Relaxed structures: amorphous Zn44In30Ga26 oxide

A learned potential made each cell by melting and quenching, and DFT then relaxed it at 0 K.

A cell of the glass, with its volume free (Ga11In13O55Zn19), relaxed in r2SCAN+rVV10:
98
Lattice="10.5998 0 0 0 10.5998 0 0 0 10.5998" pbc="T T T"
Zn 7.669 3.305 0.209
O 9.1 4.753 0.213
O 4.326 8.87 0.153
Ga 5.421 6.046 0.325
O 2.419 0.564 0.593
Zn 8.454 9.324 0.731
O 6.061 4.286 0.843
O 3.403 6.192 0.778
Ga 1.167 9.926 0.975
O 0.248 2.813 1.171
O 9.206 7.493 1.166
Zn 6.276 0.988 1.306
O 10.008 10.359 1.297
Zn 5.178 8.815 1.793
O 6.922 9.805 1.815
In 2.885 2.106 1.93
O 7.852 2.182 1.885
O 5.776 6.911 2.016
In 10.029 4.459 2.136
O 1.501 8.523 2.113
Zn 2.603 5.632 2.412
Zn 7.667 6.749 2.36
In 9.806 1.404 2.538
O 5.01 1.921 2.54
O 0.619 6.004 2.848
Ga 10.485 7.756 2.76
In 6.52 3.526 2.898
O 8.171 5.006 3.033
O 2.599 3.81 3.075
O 1.479 1.156 3.243
O 4.298 9.718 3.237
O 8.795 7.855 3.633
In 7.348 9.467 3.838
O 10.136 3.121 3.868
Zn 5.08 6.517 3.904
In 2.617 8.847 3.912
O 3.127 6.743 3.991
Zn 4.74 0.803 4.148
O 8.931 0.236 4.178
O 5.381 4.623 4.252
Ga 1.209 2.532 4.496
O 6.421 7.703 4.621
O 0.677 8.329 4.596
Zn 3.631 3.902 4.818
O 7.364 3 4.879
Zn 8.906 4.265 4.876
In 1.255 6.095 5.013
O 6.185 10.565 5.19
Ga 8.142 6.983 5.309
O 3.709 1.883 5.392
O 1.725 4.048 5.521
O 9.838 5.932 5.491
Zn 7.615 1.261 5.594
In 10.026 9.774 5.656
O 0.691 1.189 5.817
Ga 6.283 4.113 6.041
O 3.286 9.264 5.986
Zn 5.382 8.962 6.12
O 7.575 5.412 6.288
O 8.423 8.503 6.338
In 2.51 0.626 6.635
O 4.517 4.602 6.648
O 2.29 6.396 6.852
O 8.776 0.581 7.047
Zn 10.117 1.926 7.215
O 5.664 7.315 7.174
Ga 2.239 8.206 7.23
O 0.824 9.397 7.239
O 6.264 2.559 7.3
Zn 4.393 2.672 7.307
Zn 9.331 5.449 7.403
O 10.153 3.755 7.522
Zn 1.563 4.239 7.48
Ga 4.325 6.179 7.704
O 2.621 2.543 7.9
O 5.992 9.811 8.068
In 7.363 8.089 8.214
O 3.272 0.13 8.515
In 7.211 0.963 8.572
O 9.174 6.925 8.576
O 3.462 7.851 8.576
O 0.567 1.277 9.015
In 10.347 9.92 8.952
Ga 4.481 9.469 9.069
O 1.149 4.799 9.311
O 4.638 5.187 9.315
O 8.365 9.67 9.425
Ga 2.431 1.486 9.531
O 8.517 2.322 9.457
In 10.381 3.25 9.741
Zn 5.083 3.215 10.04
O 5.82 1.439 10.095
Zn 2.791 4.807 10.136
O 6.9 6.927 10.081
O 1.071 8.811 10.077
Ga 8.73 6.457 10.275
Zn 2.668 7.789 10.5
O 3.217 2.929 10.572

A cell of the glass, with its volume free (Ga11In13O55Zn19), relaxed in r2SCAN+rVV10:
98
Lattice="10.686 0 0 0 10.686 0 0 0 10.686" pbc="T T T"
O 10.088 2.327 0.027
Zn 9.089 8.909 0.026
In 5.855 10.681 0.025
O 8.696 6.873 0.092
O 5.934 6.703 0.541
O 7.696 4.186 0.673
O 0.235 8.356 0.859
Ga 2.719 0.874 1.113
O 7.424 9.326 1.108
O 6.944 1.347 1.246
O 4.454 9.413 1.16
O 1.807 2.549 1.436
Zn 5.91 5.018 1.459
In 10.664 6.259 1.497
O 9.521 0.214 1.56
O 4.719 3.661 1.825
Zn 2.832 4.223 2.018
In 10.568 1.906 2.117
O 1.963 5.953 2.143
In 7.488 7.461 2.054
Ga 7.82 0.02 2.388
O 1.513 0.125 2.43
O 3.923 1.039 2.539
Zn 8.397 4.19 2.493
O 10.311 4.204 2.515
In 10.637 9.427 2.692
In 5.707 2.093 2.851
O 9.512 7.378 2.916
O 7.065 5.571 2.97
In 4.436 9.759 3.265
O 7.672 2.731 3.542
O 6.267 0.099 3.63
O 6.236 8.085 3.74
Zn 2.236 1.478 3.833
Zn 2.279 6.735 3.797
O 8.77 9.994 3.854
O 2.387 3.522 4.101
O 0.143 1.854 4.232
O 3.288 8.335 4.245
Zn 5.99 6.291 4.415
In 0.257 4.076 4.583
O 5.305 2.897 4.783
O 4.009 5.828 4.832
Zn 10.026 7.513 4.819
O 0.44 9.232 4.792
O 3.303 0.344 4.975
O 0.783 6.164 5.009
Ga 7.2 3.582 5.106
Ga 3.852 3.995 5.102
Zn 10.02 0.34 5.159
In 7.179 9.418 5.2
O 8.929 4.461 5.492
Ga 4.02 7.478 5.771
O 6.406 5.174 5.985
Zn 4.573 1.298 6.089
O 8.588 7.916 6.117
In 2.083 9.76 6.091
O 5.565 8.195 6.447
O 8.64 10.546 6.503
O 0.386 3.542 6.642
Zn 8.06 6.131 6.555
O 6.096 0.141 6.655
O 7.252 2.777 6.794
O 3.778 3.159 6.83
Zn 1.235 6.633 6.894
O 2.692 7.938 6.905
Ga 9.246 3.649 7.229
O 0.49 10.492 7.235
Ga 9.721 9.184 7.435
Ga 7.591 1.056 7.519
Ga 2.029 3.556 7.47
Zn 5.741 3.979 7.507
O 3.611 10.569 7.549
Ga 5.135 9.528 7.671
O 2.259 5.311 7.828
O 10.618 7.622 7.934
O 8.617 5.174 8.225
O 9.149 2.116 8.297
O 1.659 2.307 8.786
Zn 3.036 0.882 8.988
In 0.004 0.828 9.096
O 9.303 9.909 9.134
O 6.822 1.122 9.206
Zn 9.854 6.424 9.183
O 5.954 4.186 9.343
O 5.613 9.049 9.362
Zn 2.514 5.96 9.615
Zn 7.336 5.553 9.944
O 3.082 7.672 10.028
O 1.729 0.071 10.283
In 7.982 2.459 10.292
O 0.5 5.526 10.258
Zn 4.602 3.294 10.414
In 1.086 3.557 10.418
O 4.149 1.373 10.491
O 3.021 4.366 10.526
Zn 1.75 8.867 10.547
Ga 4.745 7.985 10.678

A cell of the glass, with its volume free (Ga11In13O55Zn19), relaxed in r2SCAN+rVV10:
98
Lattice="10.7312 0 0 0 10.7312 0 0 0 10.7312" pbc="T T T"
Ga 6.83 1.047 0.406
O 6.344 2.856 0.37
In 10.002 8.449 0.515
Ga 6.651 7.076 0.602
O 8.61 1.203 0.801
O 5.412 5.594 0.825
O 0.583 10.123 0.843
Zn 10.636 5.097 0.881
O 8.984 4.093 1.234
Zn 3.927 6.786 1.171
O 5.455 8.391 1.538
O 10.599 6.848 1.638
Zn 2.274 9.417 1.626
O 5.614 0.569 1.698
Zn 4.942 2.356 2.027
Ga 9.079 2.477 2.069
O 0.043 1.751 2.174
O 1.275 4.511 2.195
O 7.548 6.541 2.219
O 9.279 9.494 2.24
O 2.699 7.587 2.404
O 3.117 2.027 2.607
Zn 6.179 5.352 2.718
Ga 10.666 10.647 2.671
Ga 1.462 2.818 2.764
Zn 5.746 9.834 2.953
In 1.131 6.349 3.236
O 5.465 3.684 3.285
In 8.515 7.938 3.34
O 1.622 10.175 3.326
O 8.319 2.459 3.709
Zn 3.971 7.986 3.871
O 4.965 6.307 4.039
O 7.303 9.583 4.032
Zn 3.962 4.527 4.314
O 10.482 7.587 4.32
O 4.325 9.999 4.365
In 3.092 1.075 4.481
Zn 8.147 0.55 4.621
O 1.253 2.493 4.627
O 10.058 0.088 4.709
O 10.11 5.096 4.789
O 2.316 5.412 4.825
Ga 8.796 3.789 4.905
Zn 6.04 2.819 4.972
In 0.853 9.197 5.105
O 7.893 7.22 5.301
O 2.622 8.014 5.346
O 4.055 2.87 5.513
O 6.624 1.153 5.593
O 7.175 4.43 5.627
Zn 6.133 6.282 5.602
Zn 7.05 9.005 5.84
In 0.977 4.184 5.925
Ga 9.594 6.746 5.873
O 2.04 0.036 6.007
In 0.215 1.298 6.248
O 9.51 2.901 6.385
Ga 2.841 6.538 6.456
O 5.47 8.167 6.534
In 3.812 9.529 6.497
O 10.425 8.347 6.759
O 4.505 5.647 6.915
Zn 4.513 3.657 7.26
O 1.321 2.76 7.438
O 1.562 5.624 7.432
O 9.288 5.781 7.436
O 7.644 10.005 7.356
In 6.272 0.883 7.646
In 7.971 4.075 7.671
O 4.168 0.443 7.814
O 6.211 2.908 7.917
O 3.128 8.017 7.873
O 0.518 0.296 8.177
Zn 4.975 7.09 8.181
Ga 10.557 9.339 8.268
Zn 10.728 6.32 8.553
In 2.6 1.523 8.657
Zn 0.122 3.251 8.952
O 3.7 3.52 9.088
In 7.489 8.962 9.096
O 8.969 2.864 9.236
Zn 2.369 4.899 9.323
O 7.077 5.021 9.426
O 0.585 8.01 9.419
Ga 2.459 8.066 9.584
O 9.35 9.856 9.602
O 5.758 7.89 9.676
O 6.333 10.7 9.747
O 0.472 4.931 9.809
Zn 5.288 4.268 10.014
O 1.275 2.093 10.153
O 3.083 6.461 10.188
In 10.391 0.829 10.333
Ga 7.924 3.792 10.503
O 8.239 7.604 10.484
O 3.079 9.483 10.582
Zn 4.975 9.536 10.714

A cell of the glass, with its volume free (Ga11In13O55Zn19), relaxed in r2SCAN+rVV10:
98
Lattice="10.5847 0 0 0 10.5847 0 0 0 10.5847" pbc="T T T"
In 8.684 1.765 0.206
Zn 9.266 8.754 0.212
O 0.51 6.13 0.302
O 5.11 7.731 0.353
Zn 1.834 8.231 0.431
O 8.145 7.146 0.518
Zn 3.497 0.527 0.61
O 6.214 5.188 0.586
Zn 5.979 3.275 0.867
O 8.165 10.216 1.043
Zn 0.69 0.451 1.098
In 4.18 6.026 1.122
Zn 2.78 3.177 1.18
In 6.297 9.281 1.211
O 0.298 9.093 1.348
O 4.941 0.132 1.763
O 9.427 4.87 1.933
O 2.43 7.009 1.923
O 7.292 2.318 1.98
O 2.176 1.183 2.105
O 9.934 1.801 2.056
Ga 0.69 5.746 2.127
O 4.462 3.124 2.222
In 7.361 6.034 2.222
O 1.782 4.266 2.579
Zn 8.504 0.566 2.816
Zn 0.874 2.575 3.016
O 5.047 5.769 2.997
Zn 8.715 3.316 3.061
O 7.081 7.973 3.096
In 5.483 1.532 3.204
Ga 0.225 8.771 3.189
O 0.017 6.936 3.443
Zn 3.714 4.445 3.631
Zn 2.838 7.783 3.724
Zn 2.574 0.431 3.898
O 7.88 4.969 3.991
O 9.574 9.882 3.969
O 6.957 0.284 4.108
O 1.702 9.32 4.082
Zn 5.511 7.239 4.154
O 4.42 8.758 4.183
O 1.323 1.813 4.724
Zn 9.308 6.139 4.66
O 8.87 2.216 4.767
O 4.199 0.826 4.942
In 7.842 9.077 4.907
O 6.122 2.777 4.993
O 2.881 6.319 5.052
O 3.588 3.702 5.369
Ga 6.917 4.383 5.444
In 10.311 0.826 5.547
O 10.529 4.878 5.553
Ga 7.384 1.374 5.662
O 5.946 5.977 5.694
Ga 4.582 9.706 5.756
Ga 1.329 6.034 5.958
O 8.457 7.322 6.002
Zn 1.895 3.056 6.185
O 6.205 8.849 6.247
Ga 4.59 2.304 6.269
O 8.545 0.014 6.401
In 4.135 5.452 6.718
O 0.496 7.501 6.67
O 7.966 3.966 6.912
O 5.941 1.093 6.971
Ga 6.608 7.207 7.014
Ga 9.783 4.1 7.119
O 3.49 9.307 7.192
O 0.616 0.024 7.323
O 0.278 2.663 7.336
O 2.175 5.011 7.351
O 3.12 2.066 7.493
O 5.222 3.844 7.556
Ga 9.46 7.224 7.699
In 1.523 8.865 7.842
O 5.082 6.851 8.146
Zn 9.357 10.455 8.296
O 10.148 5.49 8.395
O 7.744 6.75 8.403
Zn 6.929 3.563 8.558
In 1.469 1.414 8.681
Ga 6.257 0.786 8.79
O 8.039 1.088 8.929
O 9.91 8.627 8.896
Zn 4.009 3.132 9.043
In 4.237 8.622 9.074
O 2.354 7.468 9.2
In 1.663 5.533 9.272
O 5.832 9.825 9.611
O 5.703 2.334 9.745
Zn 6.464 6.662 9.846
O 8.354 3.646 9.872
O 10.502 0.904 9.993
O 2.608 9.843 10.02
O 2.742 2.097 10.188
O 3.286 4.699 10.34
In 9.176 5.413 10.401

A cell of the glass, with its volume free (Ga12In12O55Zn19), relaxed in r2SCAN+rVV10:
98
Lattice="10.6324 0 0 0 10.6324 0 0 0 10.6324" pbc="T T T"
O 5.617 5.765 0.045
O 2.813 6.738 0.125
O 8.505 1.74 0.213
O 0.163 6.805 0.32
O 3.232 3.601 0.485
Zn 7.519 6.184 0.702
Ga 9.613 8.306 0.803
O 0.818 1.754 0.925
Ga 8.109 3.392 0.88
Ga 4.452 7.006 0.947
O 4.841 8.778 1.027
O 2.02 9.438 0.985
O 6.289 3.318 1.287
Zn 1.487 5.778 1.363
O 4.348 0.815 1.62
O 9.718 10.109 1.663
Zn 0.95 0.069 2.184
In 3.09 2.434 2.225
O 9.272 4.021 2.151
O 1.699 4.211 2.522
Zn 5.546 4.738 2.509
O 9.226 7.549 2.489
O 6.972 9.424 2.47
Zn 0.206 2.95 2.585
Ga 5.233 10.05 2.565
O 7.206 5.796 2.657
O 4.408 6.325 2.691
Zn 2.416 8.563 2.653
O 1.708 6.831 3.007
Ga 8.412 10.416 2.962
O 8.147 1.556 3.336
Zn 7.435 7.682 3.269
O 1.62 1.505 3.419
O 4.367 3.48 3.502
O 3.962 9.111 3.606
Ga 8.544 4.848 3.699
O 0.829 9.321 3.933
In 10.571 7.346 4.019
In 2.591 5.153 4.132
O 5.507 0.397 4.244
In 5.949 2.346 4.273
O 10.062 3.664 4.519
In 4.647 7.396 4.634
O 7.397 3.771 4.763
O 8.756 9.751 4.758
Ga 8.926 2.22 4.853
O 9.025 6.16 5.043
O 6.6 7.905 5.046
Zn 1.803 1.93 5.305
Ga 10.507 10.096 5.288
Zn 3.969 10.234 5.276
O 4.076 5.65 5.458
O 1.075 6.344 5.531
O 10.531 1.28 5.677
O 2.037 3.76 5.89
Zn 7.119 9.744 5.914
O 3.398 8.411 6.092
O 5.249 2.864 6.313
In 0.102 4.698 6.261
O 2.947 0.806 6.448
O 7.942 1.663 6.361
Zn 7.688 6.887 6.35
Zn 3.84 4.183 6.642
Zn 1.732 7.718 6.732
O 0.431 9.345 6.886
O 5.483 10.137 6.882
In 7.202 3.595 7.005
O 9.344 3.805 7.482
O 6.824 5.556 7.488
In 4.809 1.297 7.6
In 9.712 1.744 7.636
O 7.937 8.47 7.583
Zn 4.285 8.766 7.728
Zn 1.811 10.541 7.793
Zn 9.647 9.084 8.235
O 4.186 4.718 8.542
O 1.408 7.075 8.476
O 8.77 0.247 8.726
O 0.747 1.234 8.737
O 6.405 2.47 8.808
Ga 5.603 5.94 8.784
O 5.409 7.74 8.833
O 2.854 9.388 8.99
Zn 2.493 5.602 9.117
O 1.017 4.335 9.17
Ga 6.948 8.718 9.214
O 3.756 1.577 9.388
Ga 7.349 1.042 9.617
O 6.109 10.334 9.687
In 1.835 2.58 9.894
Zn 10.127 5.257 9.867
O 10.541 9.196 9.941
Ga 1.557 8.17 10.056
In 5.042 3.342 10.233
O 8.347 4.783 10.266
Zn 10.147 0.546 10.506
O 7.982 7.916 10.535
In 3.91 10.301 10.558

A cell of the glass, with its volume free (Ga11In13O55Zn19), relaxed in r2SCAN+rVV10:
98
Lattice="10.7061 0 0 0 10.7061 0 0 0 10.7061" pbc="T T T"
Zn 4.012 1.707 0.062
O 5.195 8.657 0.154
O 4.838 3.468 0.304
O 9.563 4.006 0.365
O 6.69 5.792 0.588
O 9.329 7.503 0.634
Ga 3.488 9.008 0.726
O 3.365 0.143 1.129
Zn 0.357 8.341 1.053
In 1.176 0.777 1.252
In 10.35 5.699 1.387
O 6.405 0.421 1.508
O 9.752 1.197 1.678
O 1.286 4.261 1.772
Zn 5.391 4.801 1.756
Zn 7.755 7.002 1.802
O 7.083 3.431 1.893
Zn 9.059 2.982 2.042
O 0.734 9.72 2.336
O 0.983 6.936 2.419
Ga 6.244 1.976 2.541
O 3.426 8.645 2.567
O 8.737 5.539 2.689
Zn 2.434 5.684 2.704
O 8.523 9.143 3.025
Ga 7.068 10.206 2.985
O 1.859 1.497 3.072
O 4.3 5.598 3.071
Zn 9.92 10.519 3.246
In 3.577 0.242 3.312
O 6.62 7.304 3.315
Ga 4.951 7.976 3.402
O 4.695 2.044 3.511
Zn 1.625 8.459 3.535
O 7.472 1.185 3.744
In 1.123 3.236 3.79
O 9.692 3.323 3.934
O 5.481 9.827 3.915
Ga 8.69 4.905 4.388
Zn 8.127 7.885 4.529
O 1.642 5.138 4.568
O 4.047 7.561 4.892
O 9.995 0.336 5.066
O 9.282 6.457 5.226
O 2.769 10.377 5.202
In 8.611 1.949 5.263
O 1.061 8.092 5.328
Zn 4.923 2.342 5.422
In 4.334 5.638 5.368
Ga 0.478 6.363 5.432
O 7.606 3.875 5.537
O 1.235 2.538 5.781
Zn 6.004 10.188 5.826
O 3.962 3.79 6.068
O 7.696 9.045 6.094
Ga 1.655 0.793 6.163
In 2.952 8.456 6.332
O 6.069 1.29 6.429
O 6.159 6.108 6.386
In 2.026 4.137 6.906
In 9.399 9.998 6.85
O 0.273 5.339 6.963
O 2.862 6.304 7.002
Ga 6.971 4.678 7.143
O 5.013 9.132 7.126
O 8.629 1.388 7.261
Zn 6.485 7.84 7.251
O 0.533 0.003 7.47
O 2.755 1.164 7.747
O 10 8.299 8.243
Zn 4.017 10.427 8.214
Zn 6.456 1.669 8.298
O 8.506 4.473 8.277
O 2.627 8.864 8.321
Ga 9.184 2.696 8.418
In 9.74 6.197 8.368
O 5.985 3.783 8.482
O 0.262 2.794 8.649
O 7.489 7.071 8.76
Ga 1.26 1.21 8.887
O 2.661 4.207 8.91
Zn 0.858 9.219 8.989
In 2.485 6.755 9.056
O 5.104 0.787 9.417
Ga 4.431 4.322 9.396
O 7.955 2.142 9.733
O 4.32 6.124 9.746
O 7.945 10.107 9.717
Zn 8.599 8.374 9.757
O 0.588 5.918 9.854
Zn 5.942 7.082 10.014
O 0.279 0.047 10.113
In 1.079 3.872 10.339
O 2.053 2.016 10.482
In 7.426 4.024 10.482
Zn 6.191 10.272 10.473
Zn 9 0.625 10.694
O 1.988 8.237 10.677
